Relaxed structures: amorphous In50Ga26Zn15Si9 oxide

A learned potential made each cell by melting and quenching, and DFT then relaxed it at 0 K.

A cell of the glass, with its volume free (Ga10In20O59Si4Zn6), relaxed in r2SCAN+rVV10:
99
Lattice="10.6582 0 0 0 10.6582 0 0 0 10.6582" pbc="T T T"
O 1.576 1.335 0.095
Zn 4.159 2.83 0.143
Zn 10.297 1.099 0.308
O 2.121 8.896 0.3
In 7.181 3.64 0.437
In 9.399 6.456 0.396
In 1.836 5.386 0.573
O 6.5 1.622 1.06
In 5.487 6.065 1.108
In 2.955 10.642 1.069
O 9.209 2.636 1.161
In 0.289 8.879 1.255
Si 7.573 8.836 1.479
O 8.959 8.029 1.739
O 3.761 1.93 1.754
O 3.503 5.844 1.783
O 0.684 6.837 1.826
O 10.108 0.023 1.913
O 0.989 3.832 1.882
O 9.28 5.113 2.029
O 6.436 7.743 1.956
Si 10.051 3.68 2.187
O 6.552 4.661 2.287
Ga 5.335 1.159 2.592
O 7.337 10.004 2.572
In 8.373 1.225 2.7
O 4.628 10.063 2.798
O 1.944 10.381 2.994
Zn 2.609 2.735 3.245
O 9.527 3.09 3.62
Ga 3.513 5.956 3.596
Ga 0.312 6.66 3.649
O 6.64 1.873 3.688
In 7.858 5.447 3.739
In 6.06 8.702 3.826
In 0.185 10.303 4.131
Ga 3.373 10.45 4.188
O 4.001 1.537 4.328
O 3.823 4.25 4.282
O 4.769 7.085 4.293
O 9.07 0.511 4.485
O 1.952 6.383 4.479
O 10.532 8.272 4.458
O 1.492 3.144 4.736
O 9.763 5.679 4.729
In 5.466 3.066 4.859
O 7.41 7.267 4.925
O 6.754 4.612 5.386
O 6.285 9.986 5.42
In 10.271 3.563 5.585
O 3.346 9.286 5.605
O 1.2 0.211 5.851
Ga 2.621 4.118 5.887
In 7.86 0.508 6.131
In 5.652 6.396 6.078
In 9.239 7.585 6.086
In 2.334 7.495 6.278
O 6.272 2.157 6.714
O 3.489 5.749 6.657
O 9.339 1.931 6.791
O 9.32 9.622 6.855
O 3.944 3.192 7.019
Ga 5.483 9.615 7.005
O 1.167 4.191 7.052
Ga 2.532 10.498 7.059
O 4.3 0.45 7.209
O 0.382 6.956 7.237
Zn 10.619 0.455 7.319
Zn 7.275 3.932 7.393
O 9.161 4.459 7.354
O 5.033 7.95 7.492
Si 4.856 1.958 7.567
O 5.97 5.309 7.898
O 8.058 7.432 7.98
O 2.313 8.872 8.013
O 1.793 1.281 8.149
Ga 0.044 5.215 8.055
O 6.864 10.396 8.087
Ga 9.226 2.405 8.61
In 3.97 4.951 8.638
In 8.657 9.293 8.845
Ga 6.784 6.597 8.982
Zn 1.023 7.703 9.05
O 9.575 0.58 9.216
O 4.985 2.017 9.159
O 7.579 2.837 9.198
O 0.117 3.016 9.348
Si 1.571 2.284 9.409
O 2.747 6.45 9.543
In 3.791 8.351 9.561
O 2.609 3.548 9.726
O 0.222 5.668 9.842
In 6.252 0.478 9.98
O 10.13 8.307 10.01
O 5.46 7.258 10.064
O 4.449 10.176 10.323
O 7.637 5.665 10.379
O 5.153 4.413 10.451
O 7.48 9.456 10.639

A cell of the glass, with its volume free (Ga11In21O60Si3Zn6), relaxed in r2SCAN+rVV10:
101
Lattice="10.8818 0 0 0 10.8818 0 0 0 10.8818" pbc="T T T"
O 10.688 3.141 0.319
O 8.591 5.146 0.294
In 1.542 1.94 0.408
O 4.771 3.959 0.435
O 4.327 8.995 0.421
Si 5.409 10.272 0.53
O 9.099 8.083 0.622
O 6.901 9.651 0.57
O 9.545 0.582 0.733
In 6.618 4.824 0.756
O 2.27 0.145 1.01
O 7.006 2.577 0.974
Ga 3.249 4.801 0.96
O 5.896 6.89 0.988
In 10.477 5.03 1.197
Ga 10.857 8.18 1.223
Zn 8.974 2.421 1.418
O 4.955 0.327 1.796
O 2.181 3.502 1.76
Ga 4.402 7.767 2.025
O 0.532 6.59 2.122
In 7.419 8.162 2.053
O 3.652 5.998 2.261
Ga 9.583 10.668 2.367
O 0.034 9.398 2.636
In 5.955 2.015 2.653
O 9.49 3.987 2.819
O 2.866 8.529 2.788
In 2.882 10.647 2.928
O 6.519 4.61 2.952
O 9.207 1.372 3.205
O 5.659 8.333 3.223
Si 2.464 3.034 3.34
O 8.596 6.857 3.278
O 8.314 9.657 3.264
O 1.796 1.582 3.447
O 4.133 2.98 3.495
Ga 8.204 5.11 3.545
In 2.122 6.67 3.615
O 1.923 4.291 4.235
In 9.856 8.245 4.222
In 4.952 4.864 4.34
O 6.253 1.055 4.377
In 9.577 2.547 4.78
Zn 5.027 9.018 4.892
O 3.649 10.624 4.866
O 3.734 6.361 4.976
O 1.057 7.923 4.969
In 7.779 10.646 5.149
O 8.225 4.439 5.273
In 4.752 1.68 5.739
O 9.422 9.411 5.783
O 5.575 3.648 5.861
O 6.721 9.034 5.878
O 9.802 6.447 5.994
O 10.559 3.861 6.09
O 8.593 1.391 6.155
Zn 1.734 3.989 6.218
Si 9.338 4.937 6.348
In 2.229 9.655 6.251
O 2.961 2.44 6.5
Ga 0.545 7.081 6.54
O 4.059 8.728 6.623
O 0.797 0.17 6.65
O 6.049 6.445 6.83
In 3.862 6.671 7.061
O 5.824 0.557 7.175
O 1.765 5.857 7.172
Ga 7.064 7.937 7.279
Zn 10.264 9.882 7.402
In 6.211 4.534 7.667
Zn 7.623 1.529 7.814
O 0.825 8.407 7.765
In 1.908 1.372 7.945
O 8.727 4.796 7.862
Ga 4.931 10.073 7.986
O 4.17 4.905 8.223
O 1.22 3.404 8.263
O 3.123 10.491 8.345
O 8.448 7.643 8.503
O 6.491 2.819 8.715
O 6.059 8.78 8.709
O 9.003 10.299 8.797
O 9.146 2.087 9.012
Ga 2.808 4.046 9.013
In 10.262 3.738 9.128
O 3.386 7.553 9.079
In 1.394 6.874 9.304
O 6.639 5.699 9.546
Ga 8.562 6.096 9.49
O 0.854 0.643 9.673
O 10.502 5.789 9.691
Ga 9.876 0.632 9.821
O 3.125 2.368 9.804
In 5.245 7.263 9.901
O 5.198 0.204 10.021
Zn 8.179 9.042 9.974
In 5.258 2.25 10.187
In 2.478 9.819 10.213
O 2.195 5.175 10.398
O 1.102 8.39 10.701

A cell of the glass, with its volume free (Ga10In20O59Si4Zn6), relaxed in r2SCAN+rVV10:
99
Lattice="10.8054 0 0 0 10.8054 0 0 0 10.8054" pbc="T T T"
O 9.327 9.598 0.085
O 8.903 6.613 0.307
O 1.425 10.481 0.428
O 7.492 0.958 0.519
Zn 10.326 0.344 0.748
In 5.337 4.265 0.796
O 6.093 8.746 0.793
O 3.525 7.793 0.917
Ga 10.395 5.859 0.993
In 0.933 3.145 1.122
O 7.509 4.022 1.149
O 2.673 1.748 1.153
Ga 2.66 6.16 1.34
In 7.082 6.928 1.262
O 0.97 7.087 1.317
In 7.745 9.955 1.436
O 4.739 0.002 1.496
Ga 4.542 8.984 1.993
O 9.937 4.367 2.124
O 5.394 6.007 2.114
Ga 4.163 1.59 2.249
O 0.215 1.664 2.408
O 2.106 4.79 2.413
Si 8.384 3.95 2.504
In 1.758 0.215 2.604
O 4.926 3.188 2.573
O 8.103 8.225 2.678
O 10.543 10.084 2.837
O 2.826 9.285 3.052
O 8.253 2.459 3.152
O 7.254 10.761 3.301
Ga 9.84 8.505 3.379
O 7.814 5.069 3.548
O 3.229 1.208 3.839
O 10.438 6.834 3.75
O 5.166 8.331 3.758
Zn 10.14 0.998 4.037
Si 7.404 1.381 4.09
In 1.388 5.676 4.125
In 5.864 5.974 4.066
Zn 7.024 9.065 4.379
Ga 3.495 8.621 4.621
O 6.049 1.779 4.779
In 4.266 2.816 4.805
O 9.135 9.119 5.038
In 8.988 5.886 5.085
O 2.815 6.949 5.067
O 8.571 1.095 5.224
O 2.52 4.034 5.339
O 10.746 4.683 5.258
O 7.205 7.034 5.298
O 0.682 1.532 5.42
O 5.14 4.675 5.412
Ga 0.935 3.267 5.914
O 6.476 9.674 6.231
O 0.687 9.303 6.289
O 3.272 9.495 6.299
Si 9.936 8.804 6.397
In 1.931 0.397 6.558
In 3.671 5.601 6.551
O 3.883 1.512 6.703
O 9.912 7.186 6.651
O 8.678 4.669 6.913
In 7.886 0.48 7.116
In 6.781 7.791 7.168
Zn 10.627 5.444 7.321
O 6.828 2.605 7.374
In 4.818 10.452 7.355
O 1.757 6.059 7.618
O 4.89 7.106 7.635
In 1.803 8.119 7.606
O 9.182 9.613 7.626
O 0.604 3.607 7.735
O 9.239 2.029 7.834
Si 8.222 3.358 7.767
O 3.865 4.339 8.158
In 4.907 2.628 8.26
O 1.153 0.553 8.483
O 6.467 10.801 8.593
O 7.923 7.531 8.819
Ga 0.093 2.099 8.85
O 3.948 0.489 9.244
In 2.076 4.571 9.193
O 0.268 8.058 9.157
O 3.05 8.464 9.203
O 8.207 3.914 9.294
Ga 9.33 8.636 9.336
Zn 7.953 5.749 9.574
O 1.753 2.63 9.845
In 4.512 7.051 9.763
Ga 2.382 0.91 10.123
O 5.385 2.664 10.269
O 6.143 5.932 10.359
In 5.672 0.557 10.474
O 10.135 2.026 10.584
O 0.538 4.807 10.624
Zn 8.241 2.602 10.737
O 3.452 5.342 10.68
In 1.573 8.522 10.737

A cell of the glass, with its volume free (Ga11In19O59Si4Zn6), relaxed in r2SCAN+rVV10:
99
Lattice="10.7353 0 0 0 10.7353 0 0 0 10.7353" pbc="T T T"
Zn 9.472 3.568 0.025
O 3.546 1.653 0.131
O 8.334 5.287 0.064
O 2.492 6.95 0.14
Ga 2.549 8.786 0.135
O 6.527 10.429 0.06
O 0.362 4.844 0.288
O 10.401 8.157 0.322
O 4.327 9.185 0.361
O 6.101 2.861 0.544
O 7.464 7.93 0.664
O 5.71 5.848 0.956
Ga 3.822 6.017 1.124
Zn 2.642 3.195 1.157
In 5.267 1.092 1.326
O 9.638 10.33 1.503
O 8.729 3.064 1.72
In 7.044 4.26 1.753
O 1.856 9.526 1.811
O 1.101 2.212 1.883
Zn 0.901 5.728 1.882
Ga 0.02 8.838 2.066
O 2.79 5.015 2.34
In 6.264 7.599 2.292
O 4.214 7.326 2.543
O 3.818 2.279 2.577
In 2.294 0.789 2.768
In 8.285 0.003 2.915
O 0.819 7.312 2.892
O 4.188 10.361 2.875
O 6.588 1.187 3.016
In 10.266 2.838 3.034
Ga 3.209 8.758 2.977
O 6.966 9.194 3.571
O 6.067 3.891 3.69
O 0.579 4.633 3.721
O 7.194 6.456 3.802
O 9.921 9.094 3.909
O 9.355 1.266 4.135
Ga 4.559 2.884 4.112
Ga 2.344 5.033 4.11
O 8.921 3.923 4.384
In 5.555 10.584 4.484
O 1.488 0.564 4.643
O 2.615 8.824 4.667
In 7.536 2.501 4.829
In 8.259 7.938 4.809
In 0.757 7.865 4.965
O 3.387 3.937 5.087
Zn 6.089 5.424 5.06
O 4.525 1.543 5.338
Ga 10.228 4.777 5.279
O 2.104 6.271 5.488
In 10.34 0.099 5.6
O 7.039 0.727 5.745
O 9.832 6.567 5.703
Ga 2.578 10.297 5.928
O 4.762 6.48 6.073
O 6.76 3.996 6.257
O 4.495 9.872 6.259
O 0.538 3.833 6.448
O 9.035 9.202 6.407
O 6.749 8.249 6.501
O 0.92 9.333 6.552
Si 3.245 6.348 6.698
In 2.599 3.072 6.857
O 9.675 1.51 6.964
O 2.19 0.963 7.139
Ga 4.951 8.251 7.133
In 5.571 0.995 7.271
O 3.163 7.731 7.55
Si 7.86 8.95 7.508
O 3.005 5.095 7.694
Zn 9.463 6.275 7.661
Si 7.315 3.904 7.78
O 8.889 4.412 7.81
Ga 10.5 2.934 7.932
O 4.259 2.469 8.07
O 7.139 2.325 8.233
O 7.274 10.328 8.167
Ga 8.629 0.985 8.435
O 8.32 7.699 8.533
In 0.433 8.805 8.538
O 6.342 4.835 8.742
O 0.291 6.687 8.727
O 1.468 3.091 8.796
O 4.64 10.634 8.876
O 5.669 8.229 9.025
O 9.623 10.141 9.01
In 2.722 0.985 9.13
O 9.605 2.247 9.449
In 1.791 5.229 9.435
O 1.844 9.838 9.589
In 4.956 3.432 9.716
In 6.859 6.553 9.906
Si 5.361 9.621 9.918
O 3.441 4.535 10.613
Zn 9.894 6.407 10.614
In 8.618 9.448 10.65

A cell of the glass, with its volume free (Ga11In21O60Si3Zn6), relaxed in r2SCAN+rVV10:
101
Lattice="11.0049 0 0 0 11.0049 0 0 0 11.0049" pbc="T T T"
Ga 8.155 8.862 0.235
O 6.715 10.056 0.163
O 4.128 10.505 0.339
O 9.394 4.756 0.628
In 2.097 10.697 0.667
O 6.428 5.216 0.812
O 0.031 10.917 1.128
O 2.285 1.676 1.296
In 5.649 3.185 1.264
O 2.943 6.697 1.325
O 1.281 4.285 1.56
In 8.217 6.101 1.704
Ga 5.586 10.429 1.668
Ga 10.512 4.111 1.927
O 8.804 8.311 1.877
O 5.346 8.664 2.135
Ga 3.656 8.027 2.32
O 2.305 9.307 2.284
O 5.2 1.162 2.362
Ga 10.978 0.857 2.705
O 4.369 3.883 2.721
In 2.761 5.187 2.718
O 7.307 10.582 2.796
Zn 3.31 1.826 2.97
O 10.369 2.569 2.981
O 9.557 5.129 3.234
O 7.085 3.138 3.334
Ga 8.786 9.588 3.273
O 7.055 6.284 3.509
O 1.574 0.481 3.582
Zn 5.88 4.667 3.825
O 4.128 6.873 3.754
Zn 5.945 7.854 3.819
Si 2.179 10 3.805
In 6.663 1.132 3.985
O 9.975 10.86 3.956
O 3.715 10.138 4.252
In 8.924 3.34 4.482
O 2.101 5.126 4.662
In 8.82 6.435 4.707
O 9.177 8.47 4.699
O 1.345 8.956 4.682
O 3.063 2.322 4.842
O 6.316 8.984 5.273
O 8.269 1.516 5.397
In 1.377 3.322 5.432
Ga 10.896 8.329 5.513
O 5.131 4.526 5.615
In 3.642 6.166 5.651
O 10.702 6.527 5.692
O 5.603 0.808 5.816
O 10.414 3.34 5.906
O 8.295 4.905 5.978
In 10.008 0.313 6.099
In 4.562 9.854 6.089
In 4.54 2.607 6.233
O 3.424 8.053 6.637
O 0.783 1.39 6.726
O 5.923 6.775 6.849
Ga 7.139 8.403 6.851
O 8.211 10.116 6.974
O 0.008 9.396 7.082
In 7.295 1.016 7.241
In 6.664 4.911 7.219
O 1.338 4.11 7.475
In 9.992 5.808 7.503
O 8.633 7.465 7.578
O 6.279 2.913 7.655
O 3.464 5.683 7.723
Ga 10.697 2.772 7.805
O 3.397 10.451 7.78
O 9.444 1.263 8.072
O 3.726 2.351 8.124
Ga 4.607 7.345 8.121
In 1.862 8.773 8.06
O 5.761 8.964 8.054
In 2.156 1.025 8.23
O 0.972 6.696 8.167
Si 1.959 5.361 8.302
Zn 9.384 9.143 8.25
O 9.791 4.149 8.641
O 6.039 0.673 8.989
O 7.271 5.027 9.246
Ga 5.265 2.487 9.272
O 3.359 8.198 9.417
O 0.877 2.19 9.48
In 4.761 10.004 9.493
O 1.35 10.425 9.598
O 5.178 6.509 9.796
O 2.153 5.084 9.89
O 9.127 9.888 10.008
In 10.593 0.548 10.125
Zn 8.642 3.69 10.175
In 7.623 0.762 10.444
Si 6.583 5.97 10.36
Zn 3.314 6.543 10.521
O 6.754 2.646 10.595
O 4.228 3.152 10.679
O 7.66 7.159 10.764
O 9.249 1.876 10.917
In 2.14 3.23 10.906

A cell of the glass, with its volume free (Ga10In20O59Si4Zn6), relaxed in r2SCAN+rVV10:
99
Lattice="10.7443 0 0 0 10.7443 0 0 0 10.7443" pbc="T T T"
In 2.676 2.824 0.286
In 7.573 1.485 0.357
O 2.929 4.944 0.442
In 10.239 3.64 0.469
In 5.942 8.891 0.544
In 2.551 9.751 0.499
Ga 4.614 5.554 0.649
In 9.088 6.962 0.628
O 1.331 0.589 0.928
Ga 7.094 4.222 1.087
Ga 10.254 0.294 1.179
O 6.894 10.584 1.517
O 9.374 1.89 1.592
O 1.137 3.213 1.727
O 8.604 5.041 1.769
O 7.36 7.794 1.78
O 3.804 2.06 1.889
O 4.352 9.776 1.86
O 6.856 2.676 2.174
O 5.668 5.185 2.202
Zn 5.314 0.765 2.293
O 9.826 9.671 2.29
O 10.359 6.945 2.451
Zn 1.866 1.515 2.619
O 2.041 9.161 2.568
O 4.002 7.395 2.824
Si 3.587 8.955 3.07
In 4.927 3.396 3.313
Ga 9.433 5.629 3.324
In 7.985 9.46 3.299
Zn 1.406 4.109 3.416
In 6.254 6.752 3.459
In 8.697 2.082 3.566
O 3.184 4.56 3.662
In 0.386 8.53 3.701
O 10.677 1.264 3.777
O 10.369 4.198 3.982
O 5.351 1.489 4.072
Ga 3.222 6.305 4.15
O 6.403 8.611 4.319
O 2.304 1.575 4.515
O 8.07 6.182 4.519
O 3.829 9.522 4.548
O 7.977 0.395 4.606
O 1.66 7.049 4.718
O 9.377 8.385 4.832
O 5.944 4.162 5
Si 0.847 0.987 5.075
O 4.755 6.567 5.159
O 8.371 3.19 5.304
In 4.094 0.734 5.397
O 1.025 10.128 5.359
Si 8.801 7.139 5.719
In 5.134 8.464 6.05
Si 6.954 3.468 6.053
In 10.232 3.871 6.119
O 9.901 6.079 6.312
Ga 7.371 0.439 6.365
O 0.336 1.79 6.385
O 1.474 4.442 6.394
Zn 5.161 5.405 6.624
O 6.464 2.062 6.724
In 1.273 6.51 6.735
O 5.712 10.345 6.778
O 7.801 7.696 6.852
Ga 1.825 9.78 7.045
O 3.062 0.548 7.129
O 3.209 8.5 7.128
O 4.312 3.959 7.432
O 7.011 4.485 7.372
O 0.547 8.295 7.408
O 8.728 0.109 7.611
O 5.379 7.061 7.797
O 9.558 3.323 7.992
In 2.402 3.72 8.107
In 10.437 1.458 8.42
O 2.345 5.939 8.543
Ga 7.061 7.317 8.505
In 4.603 0.389 8.569
O 0.984 10.483 8.705
In 5.688 3.21 8.785
Zn 8.549 4.653 8.849
In 3.671 7.602 8.963
Ga 0.433 8.736 9.16
Ga 8.484 9.889 9.152
O 3.699 2.256 9.317
O 6.898 9.007 9.387
O 6.3 1.303 9.464
O 0.99 2.9 9.61
O 7.86 6.222 9.699
O 4.14 9.642 9.9
O 9.564 8.552 9.954
O 9.326 0.481 10.213
O 1.79 8.06 10.261
O 8.22 3.41 10.442
Zn 1.538 6.015 10.394
O 10.465 5.581 10.484
O 5.706 4.299 10.555
O 4.804 7.215 10.709
